Relaxed structures from a DFT study of cleavage through a sheet of Ti on Si sites in the (111) plane of Si (Fd-3m); 1.95 Ti per nm² or 1 per 4 primitive cells of the plane, neutral cell, cut between atomic planes 2.36 Å apart

They can include metastable forms, forms that only their symmetry keeps from distorting, and reference structures, such as a clean host or a free molecule. Many lattices were held, and may come from another functional. Learned potentials proposed many of the starting structures, and made any amorphous part.

A slab (47 Si and 1 Ti atoms), relaxed in r2SCAN with the first 16 atoms held:
48
Lattice="7.6933 0 0 3.8467 6.6626 0 0 0 29" pbc="T T F"
Si 0 0 12.532
Si 3.847 0 12.532
Si 1.923 3.331 12.532
Si 5.77 3.331 12.532
Si 1.923 1.11 13.317
Si 5.77 1.11 13.317
Si 3.847 4.442 13.317
Si 7.693 4.442 13.317
Si 1.923 1.11 15.672
Si 5.77 1.11 15.672
Si 3.847 4.442 15.672
Si 7.693 4.442 15.672
Si 3.847 2.221 16.458
Si 7.693 2.221 16.458
Si 5.77 5.552 16.458
Si 9.617 5.552 16.458
Si 3.846 1.142 5.85
Si 7.693 1.141 5.851
Si 1.923 0.017 6.341
Si 5.769 0.017 6.34
Si 5.769 4.502 7.118
Si 9.616 4.502 7.118
Si 3.846 3.113 7.168
Si 7.693 3.113 7.167
Si 5.769 5.48 9.337
Si 9.616 5.481 9.336
Si 3.846 2.284 9.402
Si 7.694 2.283 9.401
Si 3.846 6.653 10.077
Si 7.692 6.653 10.076
Si 1.923 3.317 10.25
Si 5.771 3.315 10.25
Si 5.8 5.571 18.772
Si 9.648 5.56 18.78
Si 3.89 2.227 18.859
Si 7.662 2.267 18.854
Si 7.727 6.627 19.576
Si 3.869 6.655 19.591
Si 1.948 3.328 19.665
Si 5.741 3.415 19.772
Ti 7.339 2.179 21.629
Si 9.873 4.731 21.909
Si 7.876 5.995 21.861
Si 4.029 6.179 21.936
Si 2.339 2.454 21.982
Si 5.907 4.603 22.106
Si 4.634 1.641 22.225
Si 6.028 2.85 23.678

A slab (47 Si and 1 Ti atoms), relaxed in r2SCAN with the first 16 atoms held:
48
Lattice="7.6933 0 0 3.8467 6.6626 0 0 0 29" pbc="T T F"
Si 3.845 0 12.532
Si 7.691 0 12.532
Si 5.768 3.331 12.532
Si 9.615 3.331 12.532
Si 1.921 1.11 13.317
Si 5.768 1.11 13.317
Si 3.845 4.442 13.317
Si 7.691 4.442 13.317
Si 1.921 1.11 15.672
Si 5.768 1.11 15.672
Si 3.845 4.442 15.672
Si 7.691 4.442 15.672
Si 3.845 2.221 16.458
Si 7.691 2.221 16.458
Si 5.768 5.552 16.458
Si 9.615 5.552 16.458
Si 7.693 1.159 5.843
Si 3.846 1.156 5.853
Si 1.92 0.037 6.339
Si 5.771 0.037 6.338
Si 5.769 4.519 7.123
Si 9.616 4.519 7.121
Si 3.846 3.127 7.17
Si 7.693 3.126 7.166
Si 5.767 5.482 9.342
Si 9.616 5.482 9.341
Si 3.845 2.29 9.403
Si 7.691 2.286 9.397
Si 3.845 6.658 10.077
Si 7.692 6.657 10.075
Si 1.919 3.318 10.251
Si 5.771 3.318 10.251
Si 3.844 2.238 18.825
Si 7.693 2.22 18.754
Si 5.753 5.543 18.824
Si 9.629 5.542 18.826
Si 3.844 0 19.494
Si 1.971 3.361 19.742
Si 5.717 3.362 19.738
Si 3.844 6.599 19.742
Ti 7.687 2.216 21.112
Si 3.847 0.009 21.819
Si 2.087 3.426 22.193
Si 5.601 3.425 22.187
Si 3.84 6.477 22.192
Si 1.914 1.114 22.435
Si 7.69 4.437 22.402
Si 5.772 1.116 22.462

A periodic cell of the crystal with a sheet of the guest (47 Si and 1 Ti atoms), relaxed in r2SCAN with its height free:
48
Lattice="7.6933 0 0 3.8467 6.6626 0 0 0 18.9678" pbc="T T T"
Si 5.773 1.106 1.18
Si 3.849 4.44 1.18
Si 7.699 4.441 1.182
Si 1.925 1.107 1.393
Si 3.874 2.232 2.017
Si 7.67 2.234 2.019
Si 5.773 5.519 2.019
Si 9.621 5.55 1.975
Si 9.62 5.55 4.341
Si 3.869 2.229 4.373
Si 7.678 2.23 4.374
Si 5.774 5.528 4.374
Si 1.927 3.33 5.135
Si 3.85 6.66 5.135
Si 7.698 6.66 5.135
Si 5.773 3.329 5.19
Si 1.927 3.329 7.497
Si 5.775 3.33 7.53
Si 3.851 6.661 7.497
Si 7.697 6.661 7.497
Si 1.928 1.109 8.29
Si 5.774 1.106 8.29
Si 3.849 4.441 8.29
Si 7.7 4.441 8.291
Si 5.775 1.111 10.644
Si 3.854 4.439 10.644
Si 7.697 4.44 10.645
Si 1.928 1.109 10.654
Si 3.853 2.22 11.44
Si 7.697 2.221 11.44
Si 5.775 5.549 11.44
Si 9.622 5.551 11.404
Si 9.624 5.552 13.743
Si 3.856 2.222 13.803
Si 7.695 2.222 13.802
Si 5.775 5.546 13.802
Si 5.775 3.33 14.605
Si 9.622 3.348 14.56
Si 7.714 6.652 14.56
Si 11.532 6.654 14.564
Si 9.62 3.413 16.907
Si 7.77 6.618 16.907
Si 11.484 6.626 16.912
Si 5.774 3.329 16.969
Si 5.776 1.114 17.776
Si 3.857 4.439 17.776
Si 7.691 4.436 17.777
Ti 1.938 1.115 17.863
